Relaxed point defects in SrTeO4 (Pbcn)

Each is one defect in a periodic cell, named by the atoms that it adds and removes. Nearby atoms may have rearranged, and its site needn't be the most stable one. Unless it was free, the lattice is the bulk crystal's, which may come from another functional.

O in place of one Sr atom (O65Sr15Te16, charge +1, atomic moments summing to 0.9 μB), loosely relaxed in r2SCAN:
96
Lattice="11.2008 0 0 5.6004 0 -10.0589 0 13.1505 0" pbc="T T T"
O 7.385 0.571 -9.708
O 12.959 0.588 -9.728
O 6.763 7.018 -9.73
O 12.24 7.118 -9.693
O 12.417 4.382 -9.393
O 7.215 10.961 -9.39
O 12.788 11.01 -9.389
O 6.62 4.19 -9.304
Sr 11.201 2.161 -8.8
O 5.595 3.264 -8.798
Te 11.2 5.643 -8.805
Te 5.6 5.821 -8.803
Sr 8.46 8.834 -8.779
Sr 13.94 8.838 -8.844
Te 8.399 12.273 -8.829
Te 14.004 12.28 -8.784
O 15.775 4.196 -8.296
O 9.975 4.387 -8.218
O 9.608 10.999 -8.223
O 15.181 10.96 -8.223
O 9.454 0.572 -7.88
O 15.027 0.567 -7.9
O 4.443 7.028 -7.881
O 10.167 7.125 -7.917
O 6.622 5.985 -7.208
O 12.245 5.99 -7.169
O 7.365 12.591 -7.184
O 12.913 12.624 -7.188
O 6.715 8.719 -6.989
O 12.779 2.216 -6.886
O 12.435 8.743 -6.869
O 7.241 2.217 -6.679
Te 8.415 0.834 -6.256
Te 13.985 0.933 -6.299
Te 11.215 7.482 -6.296
Sr 5.579 11.031 -6.337
Sr 11.232 10.972 -6.318
Sr 13.946 4.325 -6.17
Sr 8.449 4.362 -6.226
Te 5.562 7.506 -6.237
O 4.359 8.779 -5.706
O 10.002 8.751 -5.719
O 9.589 2.138 -5.625
O 3.925 2.22 -5.626
O 4.561 6.01 -5.413
O 10.156 6.02 -5.396
O 9.462 12.521 -5.384
O 3.843 12.616 -5.397
O 7.352 0.444 -4.657
O 12.934 0.563 -4.675
O 6.645 7.134 -4.681
O 12.252 7.105 -4.653
O 6.825 4.401 -4.351
O 7.206 10.872 -4.409
O 12.799 10.979 -4.369
O 12.402 4.353 -4.305
Sr 5.626 2.128 -3.892
Te 5.6 5.645 -3.766
Te 11.193 5.645 -3.787
Sr 8.4 8.738 -3.782
Sr 2.798 8.822 -3.781
Te 8.396 12.138 -3.773
Te 2.797 12.266 -3.777
Sr 11.17 2.129 -3.639
O 4.382 4.36 -3.25
O 9.958 4.406 -3.209
O 3.989 10.975 -3.181
O 9.576 10.866 -3.134
O 9.447 0.439 -2.901
O 3.868 0.557 -2.879
O 4.551 7.112 -2.898
O 10.156 7.137 -2.869
O 6.64 6.012 -2.157
O 7.334 12.535 -2.165
O 1.754 12.622 -2.155
O 12.235 6 -2.139
O 7.219 2.148 -1.928
O 1.684 2.224 -1.922
O 6.812 8.743 -1.831
O 1.248 8.771 -1.845
Sr 2.857 4.325 -1.364
Te 8.393 0.845 -1.298
Te 2.822 0.933 -1.254
Sr 8.354 4.364 -1.315
Te 5.591 7.48 -1.255
Te 11.243 7.502 -1.314
Sr 5.574 10.97 -1.248
Sr 11.219 11.029 -1.223
O 9.587 2.218 -0.894
O 4.035 2.21 -0.669
O 4.378 8.746 -0.68
O 10.098 8.718 -0.557
O 4.554 5.995 -0.38
O 3.888 12.616 -0.368
O 9.436 12.593 -0.371
O 10.18 5.986 -0.34

O in place of one Sr atom (O65Sr15Te16, charge -1, atomic moments summing to 0.8 μB), loosely relaxed in r2SCAN:
96
Lattice="11.2008 0 0 5.6004 0 -10.0589 0 13.1505 0" pbc="T T T"
O 7.373 0.491 -9.734
O 12.989 0.612 -9.706
O 12.274 7.067 -9.697
O 6.626 7.239 -9.693
O 7.248 10.883 -9.471
O 12.369 4.327 -9.393
O 6.829 4.538 -9.442
O 12.809 11.008 -9.426
Sr 14.003 8.791 -8.917
Te 8.415 12.19 -8.898
Sr 11.193 2.162 -8.848
Te 11.2 5.623 -8.799
Te 5.561 5.695 -8.841
Sr 8.424 8.741 -8.791
Te 14.02 12.279 -8.815
O 15.383 4.599 -8.365
O 9.65 10.961 -8.274
O 15.204 10.964 -8.253
O 9.998 4.367 -8.169
O 15.024 0.549 -7.887
O 9.411 0.551 -7.926
O 10.17 7.107 -7.914
O 4.578 7.254 -7.921
O 6.601 6.033 -7.186
O 12.261 6 -7.189
O 7.402 12.421 -7.215
O 12.913 12.59 -7.209
O 6.66 1.672 -7.06
O 6.638 2.974 -7.103
O 12.436 8.764 -6.96
O 12.737 2.174 -6.882
O 6.852 8.765 -6.821
Te 8.361 0.731 -6.31
Te 13.961 0.909 -6.299
Sr 14.035 4.335 -6.328
Te 5.603 7.5 -6.289
Te 11.253 7.499 -6.316
Sr 5.551 10.962 -6.297
Sr 11.236 10.951 -6.333
Sr 8.426 4.574 -6.24
O 9.238 2.247 -5.754
O 10.049 8.783 -5.739
O 3.894 2.168 -5.571
O 4.447 8.787 -5.633
O 4.53 6.039 -5.396
O 10.19 6.08 -5.393
O 9.438 12.55 -5.396
O 3.799 12.562 -5.411
O 7.257 0.442 -4.732
O 12.887 0.505 -4.685
O 6.671 7.07 -4.675
O 12.307 7.15 -4.705
O 6.742 4.325 -4.424
O 12.384 4.392 -4.378
O 7.163 10.896 -4.359
O 12.785 10.916 -4.381
Te 5.591 5.624 -3.791
Te 11.236 5.707 -3.771
Sr 8.408 8.72 -3.828
Te 2.768 12.214 -3.793
Sr 5.536 2.172 -3.701
Sr 11.121 2.221 -3.675
Sr 2.834 8.751 -3.749
Te 8.351 12.172 -3.749
O 4.368 4.383 -3.18
O 9.984 4.473 -3.185
O 3.981 10.946 -3.189
O 9.567 10.909 -3.184
O 9.384 0.5 -2.978
O 3.83 0.512 -2.902
O 4.587 7.115 -2.882
O 10.23 7.216 -2.93
O 6.654 5.95 -2.161
O 12.295 6.083 -2.171
O 1.738 12.57 -2.168
O 7.316 12.587 -2.158
O 1.658 2.18 -1.982
O 1.242 8.832 -1.865
O 7.159 2.18 -1.843
O 6.849 8.705 -1.837
Te 2.784 0.903 -1.289
Te 8.415 0.934 -1.289
Te 5.633 7.43 -1.259
Te 11.234 7.569 -1.273
Sr 5.605 10.918 -1.276
Sr 11.187 11.011 -1.259
Sr 2.754 4.35 -1.243
Sr 8.517 4.356 -1.086
O 9.7 2.187 -0.959
O 4.004 2.165 -0.7
O 4.444 8.718 -0.66
O 10.012 8.849 -0.734
O 4.559 5.979 -0.363
O 10.159 6.142 -0.438
O 3.892 12.58 -0.418
O 9.424 12.595 -0.414

O in place of one Sr atom (O65Sr15Te16, charge -3, atomic moments summing to 0.8 μB), loosely relaxed in r2SCAN:
96
Lattice="11.2008 0 0 5.6004 0 -10.0589 0 13.1505 0" pbc="T T T"
O 6.577 7.305 -9.766
O 7.464 10.789 -9.768
O 7.452 0.44 -9.704
O 13.011 0.576 -9.671
O 12.228 7.06 -9.667
O 6.829 4.606 -9.485
O 12.344 4.298 -9.433
O 12.866 10.981 -9.437
Te 5.56 5.76 -8.877
Sr 13.979 8.79 -8.928
Te 8.533 12.059 -8.924
Sr 11.169 2.085 -8.827
Te 11.171 5.573 -8.812
Sr 8.413 8.709 -8.791
Te 14.057 12.255 -8.795
O 9.815 10.769 -8.478
O 15.345 4.693 -8.438
O 9.958 4.314 -8.218
O 15.232 10.934 -8.222
O 9.642 0.266 -7.977
O 10.128 7.048 -7.928
O 4.576 7.306 -7.943
O 15.046 0.525 -7.831
O 7.494 12.051 -7.362
O 6.65 6.158 -7.253
O 12.228 5.938 -7.2
O 12.925 12.543 -7.204
O 12.376 8.716 -6.976
O 12.757 2.151 -6.922
O 6.827 8.854 -6.851
O 5.922 3.471 -6.811
Te 8.4 0.852 -6.406
Sr 8.28 4.374 -6.354
Sr 11.147 10.969 -6.362
Te 13.932 0.873 -6.275
Sr 14.139 4.287 -6.347
Te 11.199 7.442 -6.333
Te 5.618 7.565 -6.312
Sr 5.612 11.031 -6.253
O 6.518 2.576 -6.019
O 9.591 2.186 -5.803
O 9.993 8.718 -5.741
O 4.426 8.814 -5.654
O 3.773 2.136 -5.452
O 10.161 5.969 -5.427
O 4.601 6.056 -5.43
O 3.784 12.54 -5.393
O 9.404 12.581 -5.405
O 12.832 0.443 -4.702
O 12.264 7.114 -4.732
O 6.669 7.181 -4.676
O 7.279 0.452 -4.607
O 12.439 4.378 -4.392
O 12.786 10.888 -4.41
O 6.927 4.476 -4.256
O 7.156 10.896 -4.276
Sr 11.158 2.164 -3.777
Te 11.226 5.645 -3.809
Te 5.643 5.693 -3.787
Sr 2.81 8.746 -3.793
Te 2.753 12.189 -3.783
Te 8.349 12.233 -3.77
Sr 5.572 2.165 -3.723
Sr 8.419 8.789 -3.746
O 4.415 4.426 -3.229
O 3.963 10.917 -3.179
O 9.598 10.967 -3.224
O 10.051 4.388 -3.143
O 10.172 7.142 -2.987
O 3.807 0.507 -2.922
O 9.436 0.526 -2.912
O 4.592 7.144 -2.898
O 12.277 6.084 -2.211
O 1.718 12.56 -2.184
O 6.66 6.02 -2.119
O 7.384 12.561 -2.084
O 1.651 2.144 -1.965
O 1.147 8.83 -2.003
O 7.168 2.161 -1.823
O 6.839 8.728 -1.769
Te 11.179 7.568 -1.354
Te 2.798 0.874 -1.267
Te 8.434 0.923 -1.26
Sr 2.737 4.321 -1.313
Sr 5.609 10.919 -1.251
Sr 11.197 11.019 -1.273
Te 5.613 7.44 -1.241
Sr 8.502 4.336 -1.124
O 9.655 2.2 -0.808
O 9.936 8.844 -0.836
O 4.001 2.18 -0.711
O 4.389 8.697 -0.683
O 10.135 6.16 -0.478
O 3.951 12.584 -0.493
O 4.538 5.959 -0.38
O 9.481 12.6 -0.359

O in place of one Te atom (O65Sr16Te15, charge -2, atomic moments summing to 1.7 μB), loosely relaxed in r2SCAN:
96
Lattice="11.2008 0 0 5.6004 0 -10.0589 0 13.1505 0" pbc="T T T"
O 6.838 7.225 -9.931
O 7.385 0.549 -9.722
O 12.949 0.548 -9.69
O 12.241 7.109 -9.679
O 7.235 10.965 -9.475
O 12.414 4.371 -9.353
O 12.757 10.954 -9.38
O 6.637 4.132 -9.241
Sr 14.09 8.649 -8.89
Sr 5.594 1.91 -8.79
Sr 11.198 2.196 -8.801
O 5.576 4.91 -8.819
Te 11.19 5.65 -8.798
Te 8.42 12.218 -8.829
Te 13.963 12.208 -8.777
Sr 8.302 8.66 -8.728
O 15.689 4.13 -8.456
O 9.969 4.368 -8.241
O 9.617 10.958 -8.221
O 15.138 10.95 -8.126
O 15.008 0.533 -7.892
O 9.442 0.553 -7.92
O 10.141 7.109 -7.916
O 4.327 7.198 -7.659
O 12.227 6.01 -7.192
O 7.334 12.592 -7.221
O 12.901 12.635 -7.168
O 6.807 6.207 -7.046
O 7.176 2.171 -6.881
O 12.814 2.243 -6.913
O 12.376 8.768 -6.939
O 6.734 8.883 -6.863
Sr 14.053 4.514 -6.385
Te 8.39 0.906 -6.298
Te 13.976 0.954 -6.286
Sr 8.304 4.466 -6.331
Te 5.609 7.469 -6.341
Te 11.191 7.496 -6.305
Sr 11.199 10.928 -6.304
Sr 5.553 10.907 -6.212
O 4.001 2.223 -5.72
O 9.592 2.176 -5.706
O 9.985 8.778 -5.724
O 4.515 8.746 -5.477
O 10.132 6.042 -5.425
O 3.826 12.636 -5.395
O 9.422 12.575 -5.419
O 4.562 5.943 -5.321
O 7.343 0.549 -4.668
O 12.944 0.612 -4.658
O 12.266 7.131 -4.727
O 6.619 7.147 -4.585
O 12.346 4.4 -4.492
O 12.786 11.009 -4.364
O 6.809 4.375 -4.328
O 7.172 10.963 -4.332
Sr 5.614 2.25 -3.761
Sr 11.181 2.255 -3.774
Te 11.184 5.682 -3.793
Sr 2.798 8.735 -3.771
Sr 8.391 8.718 -3.777
Te 8.393 12.228 -3.778
Te 2.797 12.272 -3.777
Te 5.612 5.671 -3.743
O 9.985 4.387 -3.206
O 3.999 11.003 -3.183
O 9.609 10.957 -3.228
O 4.45 4.39 -3.042
O 10.177 7.165 -2.96
O 9.45 0.539 -2.884
O 3.858 0.603 -2.892
O 4.528 7.122 -2.813
O 12.224 5.956 -2.209
O 1.769 12.645 -2.158
O 6.661 6.034 -2.108
O 12.284 8.762 -2.07
O 7.364 12.576 -2.137
O 1.613 2.231 -1.848
O 7.213 2.179 -1.837
O 6.806 8.772 -1.821
Sr 11.242 10.925 -1.358
Te 8.406 0.898 -1.25
Te 2.824 0.957 -1.267
Sr 2.743 4.509 -1.177
Sr 8.508 4.462 -1.175
Te 5.6 7.491 -1.235
Te 11.18 7.497 -1.204
Sr 5.59 10.926 -1.249
O 9.634 2.149 -0.671
O 10.061 8.918 -0.689
O 3.994 2.24 -0.641
O 4.413 8.767 -0.611
O 9.954 6.259 -0.499
O 3.886 12.633 -0.379
O 4.556 6.01 -0.347
O 9.447 12.571 -0.33

O in place of one Te atom (O65Sr16Te15, charge -4), relaxed in r2SCAN:
96
Lattice="11.2008 0 0 5.6004 0 -10.0589 0 13.1505 0" pbc="T T T"
O 6.908 7.191 -10.014
O 7.38 0.521 -9.724
O 12.966 0.537 -9.691
O 12.241 7.094 -9.641
O 7.296 10.94 -9.528
O 5.619 4.588 -9.379
O 12.442 4.366 -9.309
O 12.761 10.963 -9.328
O 6.931 4.032 -8.957
Sr 5.624 2.02 -8.861
Sr 14.155 8.573 -8.931
Te 8.442 12.205 -8.852
Sr 11.211 2.194 -8.816
Te 11.186 5.631 -8.779
Te 13.989 12.212 -8.758
Sr 8.23 8.595 -8.702
O 15.714 4.103 -8.53
O 9.684 10.97 -8.284
O 9.979 4.328 -8.249
O 15.147 10.958 -8.084
O 9.437 0.551 -7.922
O 15.041 0.558 -7.905
O 10.104 7.075 -7.917
O 15.304 7.123 -7.483
O 12.191 5.999 -7.174
O 7.376 12.502 -7.222
O 12.93 12.67 -7.155
O 12.84 2.278 -6.969
O 6.723 6.277 -7.015
O 12.32 8.757 -6.979
O 6.558 8.918 -6.975
O 7.1 2.055 -6.817
Sr 14.225 4.662 -6.659
Sr 8.086 4.469 -6.575
Sr 11.237 10.909 -6.354
Te 8.381 0.849 -6.287
Te 14.005 1.02 -6.305
Te 5.508 7.474 -6.324
Te 11.147 7.49 -6.305
Sr 5.524 10.906 -6.157
O 9.936 8.794 -5.762
O 9.564 2.131 -5.696
O 4.018 2.287 -5.736
O 10.076 6.048 -5.43
O 4.532 8.799 -5.375
O 9.433 12.52 -5.423
O 3.863 12.707 -5.388
O 4.493 5.958 -5.208
O 7.34 0.462 -4.652
O 12.966 0.675 -4.672
O 12.235 7.154 -4.748
O 12.283 4.411 -4.533
O 6.567 7.175 -4.52
O 6.783 4.39 -4.395
O 12.821 11.065 -4.394
O 7.194 10.892 -4.335
Sr 5.647 2.285 -3.805
Sr 11.157 2.305 -3.77
Te 11.147 5.692 -3.794
Sr 8.374 8.649 -3.769
Sr 2.79 8.712 -3.753
Te 8.404 12.161 -3.778
Te 2.819 12.333 -3.787
Te 5.62 5.672 -3.703
O 9.627 10.902 -3.232
O 4.015 11.07 -3.164
O 9.978 4.398 -3.13
O 10.18 7.199 -3.003
O 9.455 0.479 -2.901
O 3.858 0.678 -2.89
O 4.52 4.374 -2.932
O 4.521 7.124 -2.744
O 12.194 5.959 -2.222
O 1.779 12.691 -2.177
O 6.695 6.037 -2.073
O 12.235 8.797 -2.143
O 7.379 12.505 -2.129
O 7.2 2.119 -1.844
O 1.579 2.252 -1.814
O 6.827 8.779 -1.763
Sr 11.293 10.953 -1.404
Te 8.409 0.855 -1.268
Te 2.818 0.998 -1.258
Te 5.617 7.48 -1.203
Te 11.178 7.539 -1.184
Sr 5.576 10.904 -1.174
Sr 8.7 4.493 -0.961
Sr 2.646 4.581 -1.023
O 9.667 2.09 -0.744
O 3.97 2.27 -0.601
O 4.441 8.759 -0.553
O 10.189 9.046 -0.585
O 9.808 6.485 -0.501
O 3.905 12.67 -0.397
O 4.571 5.989 -0.325
O 9.45 12.536 -0.332

O in place of one Te atom (O65Sr16Te15, charge -1, atomic moments summing to 2.6 μB), loosely relaxed in r2SCAN:
96
Lattice="11.2008 0 0 5.6004 0 -10.0589 0 13.1505 0" pbc="T T T"
O 6.558 7.683 -9.912
O 7.378 0.507 -9.726
O 12.936 0.543 -9.669
O 12.188 7.073 -9.718
O 12.391 4.335 -9.408
O 7.22 10.93 -9.396
O 12.77 10.937 -9.43
O 6.62 4.179 -9.31
Sr 14.017 8.654 -9.005
Sr 5.595 1.92 -8.802
Sr 11.195 2.181 -8.801
O 5.596 4.947 -8.797
Te 11.195 5.606 -8.803
Te 8.426 12.197 -8.807
Te 13.962 12.196 -8.8
Sr 8.373 8.654 -8.601
O 15.765 4.178 -8.303
O 9.997 4.335 -8.197
O 9.613 10.935 -8.174
O 15.163 10.927 -8.209
O 9.456 0.54 -7.939
O 15.013 0.505 -7.882
O 10.201 7.073 -7.888
O 4.637 7.687 -7.696
O 12.304 5.954 -7.206
O 7.036 6.402 -7.18
O 7.346 12.619 -7.209
O 12.908 12.579 -7.177
O 7.209 2.203 -6.939
O 12.802 2.204 -6.857
O 12.466 8.705 -6.896
O 7.014 9.002 -6.528
Sr 8.316 4.479 -6.36
Te 8.412 0.945 -6.324
Te 13.971 0.894 -6.278
Te 11.273 7.426 -6.284
Te 5.888 7.529 -6.276
Sr 11.187 10.901 -6.251
Sr 5.596 10.975 -6.282
Sr 14.074 4.412 -6.16
O 9.621 2.217 -5.754
O 3.997 2.149 -5.683
O 10.074 8.701 -5.679
O 4.727 5.99 -5.504
O 4.573 8.719 -5.542
O 10.238 5.926 -5.438
O 3.816 12.567 -5.397
O 9.436 12.634 -5.415
O 12.932 0.531 -4.655
O 7.362 0.623 -4.685
O 12.314 7.056 -4.662
O 6.704 7.129 -4.511
O 6.807 4.343 -4.358
O 12.79 10.933 -4.357
O 7.148 11.053 -4.301
O 12.454 4.377 -4.242
Sr 11.182 2.202 -3.809
Te 5.612 5.644 -3.808
Sr 2.793 8.729 -3.776
Sr 8.394 8.84 -3.776
Te 2.792 12.208 -3.774
Te 8.393 12.307 -3.775
Sr 5.607 2.201 -3.735
Te 11.176 5.643 -3.742
O 4.332 4.379 -3.308
O 9.978 4.344 -3.191
O 3.991 10.93 -3.188
O 9.634 11.05 -3.247
O 10.085 7.129 -3.035
O 3.856 0.529 -2.894
O 9.428 0.621 -2.866
O 4.473 7.057 -2.886
O 1.771 12.571 -2.151
O 6.549 5.926 -2.109
O 7.352 12.636 -2.134
O 12.061 5.989 -2.046
O 12.218 8.718 -2.007
O 1.597 2.152 -1.867
O 6.715 8.7 -1.869
O 7.177 2.22 -1.797
Sr 2.716 4.414 -1.386
Te 2.82 0.896 -1.271
Te 5.515 7.427 -1.263
Te 10.904 7.53 -1.271
Sr 5.602 10.9 -1.302
Sr 11.193 10.975 -1.272
Te 8.38 0.944 -1.227
Sr 8.476 4.479 -1.182
O 9.778 9.002 -1.017
O 3.994 2.201 -0.692
O 9.588 2.198 -0.614
O 4.324 8.707 -0.649
O 9.76 6.401 -0.364
O 3.88 12.576 -0.372
O 4.483 5.956 -0.34
O 9.442 12.615 -0.34

O in place of one Te atom (O65Sr16Te15, charge -3, atomic moments summing to 0.9 μB), loosely relaxed in r2SCAN:
96
Lattice="11.2008 0 0 5.6004 0 -10.0589 0 13.1505 0" pbc="T T T"
O 7.015 7.046 -10.049
O 7.371 0.557 -9.722
O 12.95 0.55 -9.688
O 12.26 7.146 -9.657
O 7.215 10.976 -9.473
O 6.613 4.1 -9.266
O 12.417 4.396 -9.342
O 12.737 10.963 -9.346
Sr 5.594 1.91 -8.768
Sr 11.197 2.225 -8.789
O 5.556 4.893 -8.843
Te 11.188 5.68 -8.799
Sr 8.247 8.628 -8.797
Sr 14.152 8.606 -8.817
Te 8.408 12.224 -8.836
Te 13.961 12.209 -8.768
O 15.67 4.1 -8.476
O 9.956 4.398 -8.254
O 9.607 10.962 -8.242
O 15.133 10.949 -8.118
O 15.021 0.525 -7.893
O 9.441 0.551 -7.921
O 10.123 7.148 -7.936
O 15.352 7.012 -7.538
O 12.201 6.051 -7.201
O 7.33 12.591 -7.219
O 12.911 12.656 -7.159
O 6.593 8.8 -7.021
O 12.344 8.813 -6.975
O 7.185 2.172 -6.869
O 12.85 2.261 -6.941
O 6.725 6.103 -6.948
Sr 14.091 4.625 -6.491
Te 8.393 0.899 -6.294
Te 13.999 0.978 -6.287
Sr 8.286 4.491 -6.296
Te 5.528 7.386 -6.349
Te 11.163 7.543 -6.328
Sr 11.206 10.951 -6.346
Sr 5.545 10.842 -6.219
O 4.035 2.237 -5.733
O 9.61 2.157 -5.714
O 9.961 8.828 -5.74
O 10.095 6.094 -5.462
O 4.52 8.733 -5.461
O 3.839 12.648 -5.388
O 9.423 12.559 -5.417
O 4.504 5.917 -5.198
O 12.26 7.159 -4.786
O 7.35 0.546 -4.661
O 12.96 0.644 -4.661
O 12.287 4.407 -4.622
O 6.583 7.159 -4.539
O 7.181 10.949 -4.36
O 12.788 11.032 -4.386
O 6.822 4.381 -4.264
Te 11.175 5.697 -3.853
Sr 11.192 2.284 -3.785
Sr 2.799 8.712 -3.775
Sr 8.393 8.671 -3.775
Te 8.391 12.21 -3.778
Te 2.795 12.286 -3.776
Sr 5.608 2.279 -3.738
Te 5.624 5.686 -3.681
O 9.974 4.395 -3.262
O 9.588 10.936 -3.199
O 3.986 11.017 -3.162
O 10.22 7.181 -3.008
O 9.452 0.524 -2.887
O 3.855 0.622 -2.884
O 4.51 4.399 -2.909
O 4.54 7.155 -2.756
O 12.285 5.932 -2.329
O 1.752 12.664 -2.166
O 6.7 6.086 -2.07
O 12.284 8.753 -2.086
O 7.358 12.567 -2.142
O 7.221 2.166 -1.836
O 1.609 2.258 -1.849
O 6.835 8.824 -1.803
Sr 11.247 10.867 -1.36
Te 8.412 0.885 -1.252
Te 2.81 0.981 -1.267
Sr 8.533 4.477 -1.193
Te 11.259 7.421 -1.197
Te 5.632 7.542 -1.212
Sr 5.583 10.952 -1.222
Sr 2.712 4.613 -1.076
O 9.647 2.128 -0.676
O 3.98 2.245 -0.611
O 10.033 6.164 -0.594
O 4.451 8.816 -0.574
O 10.198 8.843 -0.537
O 3.866 12.641 -0.386
O 4.579 6.056 -0.339
O 9.437 12.548 -0.332

Sr in place of one O atom (O63Sr17Te16, charge +2), loosely relaxed in r2SCAN:
96
Lattice="11.2008 0 0 5.6004 0 -10.0589 0 13.1505 0" pbc="T T T"
O 12.897 0.313 -9.673
O 12.136 7.153 -9.748
O 6.58 7.386 -9.736
O 7.358 0.849 -9.643
O 12.382 4.422 -9.406
O 12.738 10.737 -9.399
O 7.156 11.169 -9.408
Sr 11.467 2.154 -9.006
Sr 8.193 3.317 -8.965
Te 5.668 5.623 -8.89
Te 11.193 5.685 -8.773
Sr 14.034 8.556 -8.802
Sr 8.394 8.846 -8.781
Te 13.932 11.995 -8.792
Te 8.378 12.41 -8.804
Sr 5.22 1.999 -8.447
O 15.649 4.321 -8.238
O 15.12 10.74 -8.161
O 9.598 11.152 -8.227
O 10.047 4.375 -8.057
O 15.013 0.248 -7.894
O 9.432 0.814 -7.947
O 4.668 7.036 -7.889
O 10.178 7.142 -7.885
O 6.82 5.987 -7.178
O 12.325 6.073 -7.215
O 12.888 12.467 -7.161
O 7.341 12.791 -7.186
O 12.883 2.126 -6.997
O 7.311 2.391 -6.935
O 12.46 8.824 -6.855
O 6.92 8.745 -6.808
Sr 5.601 10.909 -6.359
Te 13.969 0.787 -6.327
Te 8.449 1.036 -6.264
Sr 14.068 4.352 -6.268
Te 5.744 7.408 -6.297
Te 11.278 7.536 -6.279
Sr 11.131 10.956 -6.174
O 4.111 2.02 -5.914
Sr 8.535 4.535 -5.78
O 10.024 8.758 -5.692
O 9.599 2.29 -5.569
O 4.541 8.647 -5.619
O 4.719 5.9 -5.466
O 10.298 6.052 -5.41
O 9.46 12.707 -5.427
O 3.777 12.512 -5.331
O 7.369 0.645 -4.692
O 12.928 0.617 -4.685
O 6.767 6.985 -4.624
O 12.32 7.176 -4.638
O 7.197 11.027 -4.475
O 12.528 4.471 -4.176
O 12.684 11.035 -4.202
O 6.938 4.255 -4.084
Sr 5.634 2.085 -3.756
Te 5.658 5.563 -3.806
Sr 8.369 8.812 -3.783
Te 8.386 12.27 -3.821
Sr 11.184 2.211 -3.678
Te 11.232 5.751 -3.735
Sr 2.847 8.823 -3.73
Te 2.72 12.305 -3.708
O 4.413 4.202 -3.547
O 9.982 4.439 -3.291
O 9.624 11.001 -3.322
O 3.887 11.069 -3.008
O 3.761 0.703 -2.884
O 4.402 6.867 -2.893
O 10.117 7.169 -2.915
O 9.409 0.563 -2.842
O 7.317 12.541 -2.199
O 6.524 5.918 -2.09
O 12.151 6.086 -2.057
O 1.633 12.846 -2.133
Sr 2.839 4.634 -1.971
O 6.578 8.696 -2.014
O 12.286 8.84 -1.985
O 1.593 2.456 -1.748
O 7.11 2.083 -1.649
Sr 11.209 11.005 -1.4
Te 2.752 1.076 -1.271
Sr 8.398 4.364 -1.287
Te 5.462 7.416 -1.298
Te 8.367 0.786 -1.194
Te 11.106 7.623 -1.248
Sr 5.53 10.917 -1.187
O 4.216 8.675 -0.768
O 9.861 8.904 -0.776
O 3.96 2.379 -0.649
O 9.539 2.066 -0.529
O 9.388 12.427 -0.357
O 3.795 12.783 -0.384
O 4.444 5.919 -0.303
O 10.04 6.172 -0.349

Sr in place of one O atom (O63Sr17Te16, charge +4), loosely relaxed in r2SCAN:
96
Lattice="11.2008 0 0 5.6004 0 -10.0589 0 13.1505 0" pbc="T T T"
O 6.714 7.262 -9.779
O 12.873 0.372 -9.69
O 7.394 0.799 -9.658
O 12.154 7.116 -9.747
O 12.449 4.408 -9.364
O 12.666 10.814 -9.364
O 7.181 11.134 -9.391
O 5.999 4.239 -9.157
Sr 11.454 2.144 -8.911
Sr 8.248 3.218 -8.917
Te 5.666 6.006 -8.862
Te 11.224 5.656 -8.758
Sr 13.891 8.685 -8.815
Te 13.885 12.064 -8.777
Te 8.405 12.384 -8.803
Sr 8.507 8.91 -8.683
Sr 5.344 1.842 -8.598
O 9.614 11.131 -8.199
O 15.059 10.795 -8.139
O 10.081 4.363 -8.027
O 14.976 0.317 -7.898
O 9.438 0.775 -7.923
O 10.199 7.127 -7.898
O 4.485 7.065 -7.819
O 6.726 6.052 -7.271
O 12.317 6.05 -7.163
O 12.848 12.569 -7.158
O 7.343 12.764 -7.194
O 12.856 2.211 -6.919
O 7.313 2.335 -6.883
O 6.803 8.745 -6.866
O 12.476 8.798 -6.778
Sr 5.573 11.015 -6.365
Te 13.967 0.856 -6.318
Te 11.249 7.524 -6.276
Te 8.454 0.975 -6.231
Te 5.642 7.497 -6.185
Sr 11.16 10.968 -6.203
O 4.112 2.11 -5.951
Sr 13.927 4.322 -5.983
Sr 8.549 4.421 -5.759
O 9.973 8.752 -5.748
O 4.454 8.739 -5.575
O 9.621 2.222 -5.541
O 4.67 5.929 -5.501
O 10.226 6.055 -5.404
O 3.791 12.582 -5.355
O 9.448 12.634 -5.399
O 7.367 0.595 -4.668
O 12.96 0.666 -4.657
O 6.704 7.002 -4.632
O 12.254 7.139 -4.597
O 7.167 10.995 -4.459
O 12.689 11.066 -4.242
O 6.85 4.271 -4.146
O 12.446 4.431 -4.086
Sr 5.617 2.07 -3.82
Te 5.58 5.556 -3.796
Sr 8.313 8.828 -3.832
Sr 2.787 8.867 -3.753
Te 8.37 12.223 -3.79
Te 11.15 5.727 -3.741
Te 2.74 12.315 -3.731
Sr 11.161 2.141 -3.603
O 4.292 4.222 -3.613
O 9.888 4.44 -3.306
O 9.573 10.938 -3.239
O 3.902 11.049 -3.075
O 3.817 0.665 -2.885
O 4.365 6.876 -2.896
O 10.03 7.178 -2.893
O 9.42 0.505 -2.822
O 7.301 12.531 -2.18
O 6.475 5.884 -2.107
O 12.074 6.093 -2.053
O 1.678 12.821 -2.136
O 6.587 8.654 -1.988
O 1.101 8.868 -1.962
Sr 2.795 4.597 -1.907
O 7.127 2.096 -1.753
O 1.64 2.406 -1.761
Sr 8.305 4.307 -1.363
Sr 11.206 11.08 -1.351
Te 2.813 1.044 -1.281
Te 5.444 7.394 -1.276
Te 11.091 7.655 -1.346
Te 8.342 0.798 -1.213
Sr 5.524 10.917 -1.24
O 4.206 8.649 -0.73
O 9.511 2.094 -0.55
O 4.008 2.346 -0.647
O 9.948 8.886 -0.631
O 3.828 12.742 -0.377
O 4.458 5.881 -0.291
O 10.059 6.182 -0.272
O 9.37 12.466 -0.325
